Relaxed structures from a DFT study of interstitial H in amorphous Ga-Zn oxide (Ga:Zn = 1:1)

They can include metastable forms and reference structures, such as a clean host or a free molecule. Learned potentials proposed many of the starting structures, and made any amorphous part.

A periodic cell (Ga36HO90Zn36, charge +1), relaxed in r2SCAN:
163
Lattice="12.65 0 0 0 12.65 0 0 0 12.65" pbc="T T T"
O 5.373 3.437 0.117
O 7.884 7.041 0.209
O 7.173 10.007 0.153
O 10.134 9.196 0.305
Zn 10.65 0.134 0.379
O 5.605 0.467 0.472
Ga 6.571 8.299 0.557
O 11.202 6.572 0.708
Ga 3.922 12.322 0.733
Ga 9.238 3.148 0.788
Ga 3.915 4.251 0.905
Zn 7.092 11.887 0.911
O 10.667 1.965 1.011
O 4.232 10.5 1.044
Ga 6.151 2.125 1.13
O 2.581 2.963 1.115
Zn 9.56 7.489 1.102
Zn 2.433 9.418 1.088
Zn 11.643 9.857 1.213
O 0.846 10.605 1.167
O 1.176 5.869 1.287
O 7.891 2.197 1.716
O 9.645 4.553 1.892
Ga 12.082 5.597 1.991
O 3.981 5.668 2.027
O 11.265 11.803 1.982
O 0.58 1.131 2.309
O 6.129 8.313 2.346
O 3.348 0.262 2.395
Ga 0.427 11.93 2.394
Ga 2.343 1.784 2.51
Ga 11.686 2.23 2.47
Ga 2.372 6.456 2.542
O 2.315 8.292 2.608
O 5.272 2.44 2.759
O 12.37 3.909 2.767
O 6.466 11.922 2.837
Zn 5.504 6.552 2.879
Zn 5.256 10.131 2.917
O 9.107 7.25 3.008
Ga 8.617 5.383 3.133
O 11.637 9.218 3.095
O 6.769 5.098 3.174
Zn 5.089 0.543 3.338
Zn 10.332 11.067 3.47
Zn 8.496 1.868 3.624
O 11.851 6.471 3.66
Zn 0.831 9.113 3.721
O 8.783 10.056 3.665
Ga 10.651 7.881 3.905
Zn 7.606 8.541 3.854
H 2.789 10.577 3.9
O 10.643 2.2 4.049
Ga 6.054 3.592 4.011
O 1.06 11.176 3.972
O 9.055 0.104 4.119
O 2.273 2.448 4.199
O 1.979 5.621 4.155
Zn 1.04 3.885 4.25
O 3.643 10.332 4.317
Ga 7.653 11.406 4.287
O 4.608 6.851 4.608
O 6.311 9.969 4.612
Zn 10.928 4.104 4.744
O 9.255 4.906 4.77
O 7.327 2.704 4.977
Zn 3.507 8.454 5.127
O 4.425 0.717 5.177
O 4.627 3.802 5.196
Zn 0.483 6.47 5.22
O 11.18 11.603 5.186
Ga 10.593 0.774 5.309
Zn 3.506 5.391 5.337
O 1.563 8.269 5.332
O 7.454 7.406 5.397
Ga 3.584 2.331 5.492
Ga 0.378 11.784 5.615
O 12.536 4.423 5.7
O 10.621 8.384 5.689
Zn 3.539 11.649 5.789
O 12.512 1.008 5.925
Ga 5.835 6.948 6.043
O 7.343 11.962 6.1
Zn 8.396 5.913 6.156
Zn 5.849 0.414 6.475
Zn 6.173 9.909 6.504
Zn 10.785 10.174 6.523
O 1.943 12.271 6.632
O 9.645 1.21 6.842
O 4.729 8.25 6.809
Zn 7.231 3.285 6.888
O 6.541 5.39 6.944
O 2.615 2.507 7.096
Zn 0.938 8.591 7.147
O 0.138 10.453 7.07
Ga 1.18 1.281 7.202
O 3.138 5.625 7.207
O 12.566 6.837 7.162
O 4.878 11.293 7.152
Ga 10.805 7.391 7.258
Ga 8.591 12.431 7.381
O 9.759 5.953 7.451
O 6.023 1.933 7.579
Zn 12.609 4.847 7.56
O 9.461 10.874 7.674
Zn 3.455 7.352 8.106
O 7.121 9.277 8.053
Ga 2.982 4.09 8.239
Zn 10.056 2.269 8.447
Ga 1.086 11.296 8.522
O 8.463 3.495 8.641
O 2.125 8.626 8.636
O 10.431 8.61 8.569
O 0.515 0.486 8.779
O 11.349 3.796 8.832
O 1.282 4.202 8.85
Zn 5.958 5.384 8.765
Ga 8.806 9.503 8.827
Ga 4.466 11.183 8.919
O 7.846 0.183 9.037
Zn 9.807 5.013 9.086
Ga 6.31 1.185 9.23
O 4.503 4.211 9.247
O 2.726 11.604 9.292
O 5.011 7.045 9.459
Ga 6.16 8.543 9.452
O 5.058 0.031 9.815
O 10.434 1.021 9.837
O 5.024 9.845 10.031
O 0.4 10.361 9.982
Ga 0.043 3.757 10.139
Zn 11.316 9.502 10.129
Zn 3.237 0.524 10.324
O 7.791 8.272 10.277
Ga 12.134 0.765 10.363
Ga 7.801 3.586 10.43
O 7.118 5.326 10.373
Ga 1.46 8.642 10.404
O 9.498 10.42 10.384
O 6.326 2.498 10.512
Zn 9.121 12.459 10.465
O 3.175 2.361 10.731
O 9.915 6.179 10.652
Ga 4.663 3.379 10.925
O 2.415 7.082 10.902
O 12.363 8.047 10.945
O 0.294 2.249 11.112
Ga 4.179 6.698 11.138
Ga 8.188 6.661 11.074
O 12.641 5.106 11.349
Ga 11.504 6.541 11.535
O 9.029 3.344 11.677
O 3.659 5.014 11.827
O 2.339 9.645 11.78
Zn 4.302 9.711 11.803
Zn 1.102 11.258 11.839
O 12.062 12.254 11.767
Zn 1.656 5.753 12.059
Ga 8.88 10.213 12.134
O 2.544 0.059 12.21
Zn 1.897 2.047 12.163
O 5.065 7.904 12.207
O 8.843 12.097 12.464

A periodic cell (Ga36HO90Zn36, charge +1), relaxed in HSE06:
163
Lattice="12.65 0 0 0 12.65 0 0 0 12.65" pbc="T T T"
O 5.364 3.428 0.115
O 7.887 7.051 0.198
O 7.185 10.005 0.153
O 10.139 9.196 0.31
Zn 10.657 0.138 0.385
O 5.608 0.468 0.481
Ga 6.577 8.304 0.555
O 11.199 6.544 0.698
Ga 3.927 12.325 0.737
Ga 9.231 3.146 0.795
Ga 3.914 4.25 0.897
Zn 7.095 11.885 0.907
O 10.663 1.968 1.021
O 4.229 10.507 1.039
Ga 6.151 2.128 1.13
O 2.581 2.965 1.111
Zn 9.566 7.48 1.097
Zn 2.433 9.438 1.098
Zn 11.636 9.863 1.236
O 0.844 10.617 1.177
O 1.181 5.868 1.286
O 7.887 2.186 1.713
O 9.615 4.546 1.901
Ga 12.096 5.606 1.989
O 3.977 5.668 2.014
O 11.264 11.802 1.992
O 0.577 1.132 2.314
O 6.133 8.311 2.34
O 3.35 0.277 2.387
Ga 0.421 11.932 2.405
Ga 2.336 1.787 2.503
Ga 11.685 2.233 2.471
Ga 2.374 6.456 2.538
O 2.305 8.286 2.601
O 5.285 2.443 2.759
O 12.358 3.914 2.76
O 6.464 11.924 2.842
Zn 5.498 6.551 2.877
Zn 5.267 10.131 2.922
O 9.118 7.253 3.007
Ga 8.613 5.391 3.141
O 11.637 9.221 3.108
O 6.768 5.103 3.184
Zn 5.086 0.552 3.335
Zn 10.329 11.078 3.49
Zn 8.495 1.861 3.625
O 11.863 6.485 3.648
Zn 0.836 9.115 3.723
O 8.775 10.07 3.659
Ga 10.655 7.88 3.907
Zn 7.611 8.551 3.857
H 2.786 10.572 3.91
Ga 6.054 3.595 4.011
O 1.056 11.183 3.979
O 9.058 0.107 4.133
O 10.656 2.193 4.054
O 1.984 5.621 4.148
O 2.272 2.457 4.185
Zn 1.035 3.893 4.239
O 3.636 10.326 4.321
Ga 7.65 11.41 4.29
O 4.608 6.846 4.609
O 6.313 9.976 4.617
Zn 10.923 4.099 4.73
O 9.264 4.93 4.772
O 7.334 2.723 4.971
Zn 3.504 8.447 5.131
O 4.422 0.721 5.178
O 4.623 3.791 5.188
Zn 0.483 6.469 5.216
O 11.181 11.608 5.202
Ga 10.598 0.775 5.319
Zn 3.509 5.384 5.333
O 1.56 8.265 5.336
O 7.442 7.411 5.395
Ga 3.574 2.328 5.48
Ga 0.376 11.785 5.623
O 12.531 4.43 5.689
O 10.617 8.384 5.687
Zn 3.539 11.652 5.787
O 12.514 1.003 5.936
Ga 5.832 6.942 6.039
O 7.342 11.975 6.097
Zn 8.391 5.927 6.156
Zn 5.835 0.403 6.484
Zn 6.17 9.904 6.508
Zn 10.787 10.175 6.539
O 1.942 12.271 6.624
O 9.651 1.202 6.848
O 4.727 8.238 6.806
Zn 7.216 3.279 6.886
O 6.535 5.392 6.944
O 2.61 2.502 7.086
O 0.146 10.457 7.078
Ga 1.186 1.268 7.204
O 3.145 5.618 7.204
O 12.55 6.836 7.156
Zn 0.932 8.585 7.15
O 4.874 11.289 7.152
Ga 10.797 7.393 7.253
Ga 8.587 12.431 7.378
O 9.735 5.98 7.466
O 6.033 1.919 7.586
Zn 12.606 4.846 7.55
O 9.445 10.874 7.674
Zn 3.46 7.348 8.111
O 7.118 9.276 8.06
Ga 2.982 4.086 8.228
Zn 10.051 2.265 8.458
Ga 1.081 11.293 8.535
O 2.112 8.602 8.643
O 10.431 8.625 8.55
O 8.463 3.491 8.654
O 0.519 0.481 8.779
O 11.351 3.801 8.826
O 1.283 4.196 8.834
Zn 5.951 5.385 8.77
Ga 8.802 9.502 8.827
Ga 4.465 11.18 8.917
O 7.853 0.188 9.036
Zn 9.805 5.01 9.079
Ga 6.32 1.183 9.237
O 4.497 4.203 9.241
O 2.728 11.603 9.278
O 5.014 7.048 9.467
Ga 6.161 8.546 9.458
O 5.067 0.024 9.803
O 10.442 1.018 9.843
O 5.021 9.844 10.026
O 0.4 10.354 9.986
Ga 0.047 3.761 10.124
Zn 11.319 9.485 10.12
Zn 3.258 0.514 10.332
O 7.79 8.262 10.265
Ga 12.14 0.771 10.363
Ga 7.798 3.587 10.435
O 7.125 5.325 10.369
Ga 1.457 8.637 10.41
O 9.495 10.406 10.387
O 6.323 2.503 10.506
Zn 9.132 12.444 10.455
O 3.186 2.354 10.731
O 9.913 6.177 10.651
Ga 4.662 3.379 10.919
O 2.427 7.092 10.922
O 12.362 8.033 10.939
O 0.303 2.257 11.093
Ga 4.185 6.702 11.145
Ga 8.19 6.66 11.069
O 0.001 5.11 11.329
Ga 11.502 6.528 11.528
O 9.009 3.346 11.691
O 3.673 5.017 11.822
O 2.331 9.643 11.783
Zn 4.29 9.702 11.797
Zn 1.104 11.26 11.849
O 12.075 12.271 11.768
Zn 1.656 5.756 12.054
Ga 8.891 10.211 12.139
O 2.559 0.058 12.207
Zn 1.905 2.045 12.152
O 5.075 7.908 12.204
O 8.856 12.089 12.46

A periodic cell (Ga36HO90Zn36, charge +1), relaxed in r2SCAN:
163
Lattice="12.65 0 0 0 12.65 0 0 0 12.65" pbc="T T T"
O 5.402 3.458 0.138
O 7.882 7.144 0.097
O 7.171 10.023 0.166
Zn 10.681 0.153 0.401
O 10.14 9.205 0.375
O 5.629 0.487 0.51
Ga 6.54 8.319 0.565
O 11.205 6.574 0.697
Ga 3.917 12.375 0.684
Ga 9.255 3.139 0.792
Ga 3.945 4.252 0.949
O 4.208 10.541 0.909
Zn 7.104 11.91 0.916
O 10.695 1.979 1.035
O 2.594 2.978 1.129
Zn 9.547 7.46 1.067
Zn 2.442 9.422 1.103
Ga 6.18 2.153 1.152
Zn 11.661 9.876 1.229
O 0.86 10.597 1.217
O 1.162 5.874 1.296
O 7.913 2.206 1.749
O 9.622 4.59 1.851
Ga 12.062 5.595 1.989
O 11.276 11.814 2.008
O 4.011 5.664 2.099
O 0.595 1.146 2.305
O 3.362 0.28 2.361
O 6.132 8.369 2.387
Ga 0.442 11.951 2.418
Ga 2.353 1.794 2.515
Ga 11.705 2.234 2.496
Ga 2.366 6.42 2.533
Zn 5.159 10.18 2.619
O 2.395 8.275 2.652
O 5.29 2.452 2.776
O 12.371 3.922 2.788
O 6.42 11.834 2.875
Zn 5.494 6.603 2.997
O 9.116 7.255 2.989
Ga 8.616 5.387 3.133
O 11.616 9.239 3.115
O 6.759 5.135 3.205
Zn 5.083 0.544 3.332
Zn 10.349 11.039 3.494
Zn 8.521 1.931 3.674
O 11.853 6.471 3.655
Zn 0.808 9.246 3.746
O 8.742 10.091 3.684
Ga 10.661 7.872 3.91
Zn 7.655 8.515 3.863
Ga 6.052 3.612 4.036
O 1.049 11.226 4.003
O 9.055 0.139 4.106
O 10.659 2.208 4.069
O 2.273 2.462 4.198
O 2.018 5.652 4.185
Zn 1.069 3.915 4.261
O 4.019 10.248 4.261
Ga 7.683 11.479 4.297
Zn 3.336 8.487 4.569
O 9.283 4.875 4.74
H 5.412 10.024 4.688
Zn 10.969 4.11 4.758
O 4.64 6.996 4.785
O 6.416 9.891 4.834
O 7.324 2.736 5.003
O 4.397 0.724 5.149
O 4.613 3.835 5.198
Zn 0.479 6.491 5.218
O 11.16 11.609 5.212
Ga 10.602 0.784 5.332
O 1.526 8.292 5.286
Zn 3.539 5.454 5.396
O 7.533 7.342 5.387
Ga 3.585 2.344 5.489
Zn 3.453 11.565 5.553
Ga 0.366 11.803 5.636
O 12.569 4.45 5.711
O 10.614 8.39 5.687
O 12.505 1.019 5.949
O 7.327 12.029 6.106
Zn 8.434 5.82 6.172
Ga 5.947 6.976 6.161
Zn 5.725 0.378 6.527
Zn 10.804 10.171 6.572
O 1.973 12.277 6.576
Zn 6.354 10.136 6.699
O 9.628 1.24 6.836
Zn 7.212 3.258 6.934
O 6.597 5.339 6.994
O 2.618 2.519 7.096
Zn 1.004 8.584 7.136
O 0.165 10.445 7.069
O 4.77 11.288 7.085
Ga 1.214 1.262 7.195
O 12.581 6.859 7.161
O 3.171 5.638 7.258
Ga 10.812 7.398 7.258
O 9.831 5.911 7.432
O 5.243 8.135 7.391
Ga 8.594 12.455 7.409
O 6.006 1.896 7.609
Zn 12.621 4.87 7.577
O 9.524 10.938 7.72
Zn 3.517 7.302 8.239
Ga 2.995 4.081 8.26
O 7.091 9.892 8.369
Zn 10.07 2.247 8.464
O 10.421 8.644 8.538
Ga 1.081 11.279 8.53
O 2.148 8.579 8.649
O 8.476 3.469 8.662
O 0.534 0.472 8.77
O 11.366 3.777 8.826
Zn 5.961 5.357 8.82
O 1.297 4.228 8.875
Ga 8.805 9.553 8.885
Ga 4.437 11.121 8.876
O 7.895 0.251 9.067
Zn 9.809 4.984 9.08
O 4.526 4.127 9.247
Ga 6.056 8.492 9.154
Ga 6.299 1.139 9.259
O 2.714 11.593 9.289
O 4.989 6.912 9.629
O 10.468 0.985 9.836
O 5.071 12.59 9.813
O 7.74 8.059 9.885
O 4.858 9.688 9.927
O 0.393 10.334 9.978
Ga 0.046 3.735 10.136
Zn 11.313 9.478 10.125
Zn 3.253 0.506 10.298
Ga 12.164 0.741 10.365
O 7.104 5.226 10.438
Ga 1.443 8.604 10.408
Ga 7.82 3.515 10.45
O 9.505 10.379 10.461
Zn 9.14 12.45 10.486
O 6.332 2.435 10.556
O 9.893 6.143 10.651
O 3.213 2.327 10.762
Ga 4.691 3.36 10.946
O 12.337 8.004 10.911
Ga 8.143 6.651 10.973
O 2.39 7.065 10.96
O 0.318 2.229 11.106
Ga 4.156 6.69 11.253
O 12.614 5.059 11.375
Ga 11.486 6.505 11.521
O 9.06 3.218 11.673
Zn 4.247 9.676 11.71
O 2.28 9.619 11.8
Zn 1.099 11.238 11.847
O 12.073 12.241 11.783
O 3.628 4.989 11.886
Zn 1.636 5.696 12.06
O 2.523 0.063 12.187
Zn 1.914 2.053 12.169
Ga 8.907 10.239 12.218
O 4.955 7.916 12.374
O 8.861 12.116 12.503

A periodic cell (Ga36HO90Zn36, charge +1), relaxed in HSE06:
163
Lattice="12.65 0 0 0 12.65 0 0 0 12.65" pbc="T T T"
O 5.39 3.448 0.135
O 7.884 7.152 0.087
O 7.18 10.02 0.171
Zn 10.683 0.156 0.405
O 10.141 9.201 0.376
O 5.629 0.486 0.516
Ga 6.546 8.32 0.564
O 11.198 6.543 0.689
Ga 3.922 12.374 0.69
Ga 9.246 3.138 0.799
Ga 3.941 4.25 0.942
O 4.209 10.544 0.914
Zn 7.107 11.909 0.908
O 10.686 1.981 1.045
Ga 6.178 2.153 1.149
O 2.591 2.977 1.126
Zn 9.55 7.451 1.064
Zn 2.443 9.44 1.112
Zn 11.651 9.876 1.248
O 0.856 10.605 1.222
O 1.166 5.879 1.298
O 7.908 2.194 1.744
O 9.588 4.584 1.859
Ga 12.075 5.606 1.989
O 11.27 11.809 2.012
O 4.006 5.662 2.088
O 0.588 1.145 2.31
O 3.361 0.293 2.354
O 6.136 8.363 2.382
Ga 0.43 11.951 2.422
Ga 2.343 1.795 2.509
Ga 11.703 2.238 2.496
Ga 2.37 6.422 2.533
Zn 5.165 10.18 2.626
O 2.392 8.272 2.65
O 5.3 2.454 2.773
O 12.359 3.929 2.782
O 6.422 11.839 2.878
Zn 5.489 6.599 2.996
O 9.123 7.257 2.99
Ga 8.608 5.394 3.143
O 11.614 9.239 3.125
O 6.756 5.136 3.213
Zn 5.08 0.551 3.326
Zn 10.351 11.045 3.514
O 11.862 6.485 3.645
Zn 8.519 1.924 3.672
O 8.739 10.101 3.689
Zn 0.809 9.251 3.751
Ga 10.661 7.872 3.913
Zn 7.657 8.524 3.863
Ga 6.05 3.612 4.034
O 1.03 11.231 4.004
O 9.059 0.141 4.119
O 10.671 2.2 4.073
O 2.27 2.471 4.185
O 2.023 5.654 4.181
Zn 1.063 3.926 4.251
O 4.02 10.241 4.265
Ga 7.684 11.486 4.295
Zn 3.333 8.483 4.567
Zn 10.962 4.104 4.748
O 9.287 4.895 4.744
H 5.418 10.023 4.691
O 4.639 6.99 4.788
O 6.415 9.899 4.833
O 7.329 2.75 4.995
O 4.399 0.73 5.147
O 4.606 3.824 5.188
Zn 0.48 6.493 5.214
O 11.162 11.614 5.226
Ga 10.608 0.785 5.342
O 1.525 8.294 5.289
Zn 3.543 5.449 5.395
O 7.519 7.346 5.381
Ga 3.574 2.341 5.477
Zn 3.466 11.567 5.556
Ga 0.366 11.806 5.643
O 12.562 4.458 5.699
O 10.612 8.39 5.687
O 12.507 1.015 5.963
O 7.33 12.034 6.103
Zn 8.431 5.838 6.17
Ga 5.943 6.975 6.161
Zn 5.725 0.383 6.524
Zn 10.807 10.174 6.585
O 1.975 12.279 6.562
Zn 6.364 10.157 6.697
O 9.636 1.23 6.843
Zn 7.194 3.261 6.931
O 6.594 5.341 6.994
O 2.617 2.511 7.088
Zn 1 8.58 7.14
O 0.173 10.451 7.079
O 4.777 11.294 7.089
Ga 1.222 1.248 7.198
O 12.57 6.859 7.156
O 3.175 5.629 7.258
Ga 10.808 7.401 7.255
O 9.811 5.936 7.444
O 5.242 8.117 7.398
Ga 8.595 12.453 7.408
O 6.018 1.887 7.616
Zn 12.62 4.868 7.566
O 9.514 10.935 7.721
Zn 3.518 7.295 8.247
Ga 2.995 4.074 8.251
O 7.098 9.869 8.357
Zn 10.065 2.245 8.473
O 10.424 8.654 8.526
Ga 1.075 11.275 8.546
O 8.478 3.467 8.675
O 2.134 8.556 8.658
O 0.539 0.466 8.773
O 11.367 3.783 8.821
Zn 5.951 5.359 8.825
O 1.298 4.216 8.857
Ga 8.805 9.549 8.887
Ga 4.439 11.122 8.874
O 7.895 0.245 9.065
Zn 9.807 4.983 9.073
O 4.518 4.123 9.246
Ga 6.056 8.491 9.151
Ga 6.308 1.138 9.264
O 2.717 11.594 9.271
O 4.987 6.914 9.639
O 10.474 0.98 9.838
O 5.077 12.589 9.803
O 7.736 8.055 9.882
O 4.869 9.695 9.923
O 0.393 10.328 9.986
Ga 0.05 3.74 10.122
Zn 11.316 9.462 10.119
Zn 3.269 0.496 10.305
Ga 12.167 0.749 10.365
O 7.111 5.229 10.432
Ga 1.441 8.6 10.416
O 6.33 2.44 10.55
Ga 7.816 3.519 10.455
O 9.503 10.364 10.464
Zn 9.149 12.432 10.474
O 9.892 6.144 10.648
O 3.22 2.321 10.759
Ga 4.688 3.357 10.941
O 12.338 7.994 10.914
Ga 8.144 6.652 10.969
O 2.399 7.077 10.984
O 0.323 2.239 11.089
Ga 4.16 6.691 11.261
O 12.624 5.066 11.353
Ga 11.483 6.495 11.515
O 9.041 3.226 11.687
Zn 4.241 9.664 11.705
O 2.279 9.619 11.803
O 12.085 12.259 11.784
O 3.635 4.992 11.885
Zn 1.102 11.241 11.856
Zn 1.636 5.7 12.06
O 2.539 0.061 12.186
Zn 1.918 2.05 12.158
Ga 8.912 10.234 12.22
O 4.966 7.917 12.371
O 8.87 12.106 12.497

A periodic cell (Ga36HO90Zn36, charge -1), relaxed in r2SCAN:
163
Lattice="12.65 0 0 0 12.65 0 0 0 12.65" pbc="T T T"
O 5.41 3.46 0.136
O 7.872 7.176 0.085
O 7.174 10.022 0.159
Zn 10.662 0.138 0.435
O 10.178 9.195 0.37
O 5.614 0.477 0.462
Ga 6.514 8.342 0.597
O 11.181 6.54 0.728
Ga 3.929 12.334 0.726
Ga 9.262 3.155 0.766
Zn 7.065 11.867 0.95
O 10.7 1.987 1.018
Ga 3.961 4.267 0.952
O 4.264 10.526 0.972
Ga 6.165 2.12 1.133
Zn 9.535 7.47 1.071
O 2.605 2.997 1.151
Zn 2.532 9.484 1.182
O 1.187 5.89 1.31
Zn 11.683 9.882 1.252
O 0.889 10.608 1.258
O 7.924 2.154 1.647
O 9.601 4.539 1.914
Ga 12.1 5.597 2.001
O 11.28 11.818 2.036
O 4.028 5.67 2.106
O 0.597 1.17 2.306
O 3.361 0.312 2.374
O 6.133 8.338 2.399
Ga 0.443 11.975 2.437
Ga 2.355 1.82 2.547
Ga 11.693 2.246 2.5
Ga 2.387 6.431 2.561
O 2.38 8.273 2.678
O 5.334 2.458 2.774
O 12.397 3.917 2.784
O 6.453 11.951 2.865
Zn 5.516 6.601 3.02
O 9.132 7.245 2.985
O 11.643 9.21 3.122
Zn 5.232 10.177 3.084
O 6.773 5.124 3.233
Ga 8.621 5.396 3.18
Zn 5.074 0.564 3.368
O 8.751 10.128 3.441
Zn 8.544 1.878 3.52
Zn 10.412 10.967 3.539
O 11.864 6.452 3.661
Zn 0.85 9.265 3.769
Ga 10.673 7.848 3.912
Zn 7.68 8.575 3.858
O 10.598 2.236 4.036
O 0.944 11.241 4.041
O 9.066 0.132 4.119
Ga 6.092 3.596 4.07
O 2.278 2.467 4.237
O 2.034 5.633 4.195
Zn 1.068 3.912 4.291
O 3.692 10.346 4.265
Ga 7.691 11.439 4.272
Zn 3.33 8.538 4.636
O 6.45 9.976 4.665
Zn 10.946 4.104 4.761
O 9.29 4.943 4.805
O 4.601 7.035 4.763
O 7.428 2.687 4.917
O 4.385 0.74 5.171
O 4.635 3.835 5.167
Zn 0.486 6.481 5.235
Ga 10.507 0.751 5.313
O 7.513 7.388 5.348
O 1.493 8.255 5.318
O 11.045 11.509 5.301
Zn 3.58 5.451 5.396
Ga 3.597 2.364 5.552
Zn 3.316 11.643 5.596
O 12.547 4.494 5.705
O 10.589 8.358 5.686
Ga 0.276 11.809 5.676
O 12.342 0.956 5.826
Ga 5.909 7.1 6.132
O 7.34 12.029 6.101
Zn 8.298 5.799 6.212
Zn 5.695 0.312 6.533
Zn 6.152 10.064 6.506
O 1.843 12.42 6.62
Zn 10.796 10.109 6.675
Zn 7.745 2.711 6.844
O 9.496 1.323 6.855
O 6.488 5.537 6.971
O 0.172 10.408 7.09
O 4.695 11.297 7.086
Ga 0.956 1.408 7.241
O 2.749 2.537 7.165
O 3.151 5.641 7.241
O 12.543 6.825 7.198
Ga 10.771 7.345 7.244
Zn 0.971 8.546 7.167
O 5.112 8.25 7.331
Ga 8.543 12.414 7.442
O 9.701 5.939 7.48
O 6.181 1.82 7.572
Zn 0.053 4.809 7.598
H 0.233 2.708 7.663
O 9.573 10.995 7.827
O 7.102 9.798 8.145
Zn 3.475 7.294 8.214
Ga 3.006 4.075 8.255
Zn 10.194 2.255 8.534
O 10.41 8.66 8.486
Ga 1.049 11.261 8.557
O 8.552 3.416 8.652
O 2.132 8.579 8.67
O 0.395 0.338 8.811
Zn 5.95 5.353 8.761
O 11.373 3.863 8.927
Ga 8.767 9.551 8.864
Ga 4.405 11.139 8.879
O 1.38 4.444 9.021
O 7.874 0.173 9.125
Zn 9.81 5.021 9.118
Ga 6.03 8.531 9.082
Ga 6.315 1.135 9.266
O 4.535 4.148 9.269
O 2.684 11.575 9.329
O 4.978 6.949 9.581
O 5.027 12.638 9.774
O 10.449 1.021 9.944
O 7.703 8.114 9.878
O 4.925 9.753 9.949
O 0.378 10.285 10.016
Zn 11.294 9.421 10.126
Ga 0.113 3.758 10.169
Zn 3.217 0.512 10.308
Ga 12.164 0.708 10.409
Ga 7.835 3.532 10.412
O 7.139 5.253 10.361
Ga 1.442 8.613 10.439
O 6.357 2.447 10.548
O 9.489 10.331 10.473
Zn 9.16 12.397 10.499
O 9.887 6.218 10.662
O 3.228 2.327 10.799
Ga 4.7 3.37 10.948
O 12.337 7.965 10.926
Ga 8.123 6.699 10.957
O 2.394 7.076 10.975
O 0.366 2.211 11.087
Ga 4.166 6.707 11.219
O 12.605 5.02 11.479
Ga 11.483 6.479 11.556
O 9.081 3.36 11.659
Zn 4.273 9.702 11.739
O 2.303 9.621 11.834
O 12.082 12.227 11.84
O 3.649 5.01 11.889
Zn 1.111 11.223 11.882
Zn 1.649 5.705 12.067
O 2.532 0.053 12.217
Zn 1.931 2.036 12.206
Ga 8.916 10.223 12.245
O 4.97 7.919 12.343
O 8.868 12.097 12.517
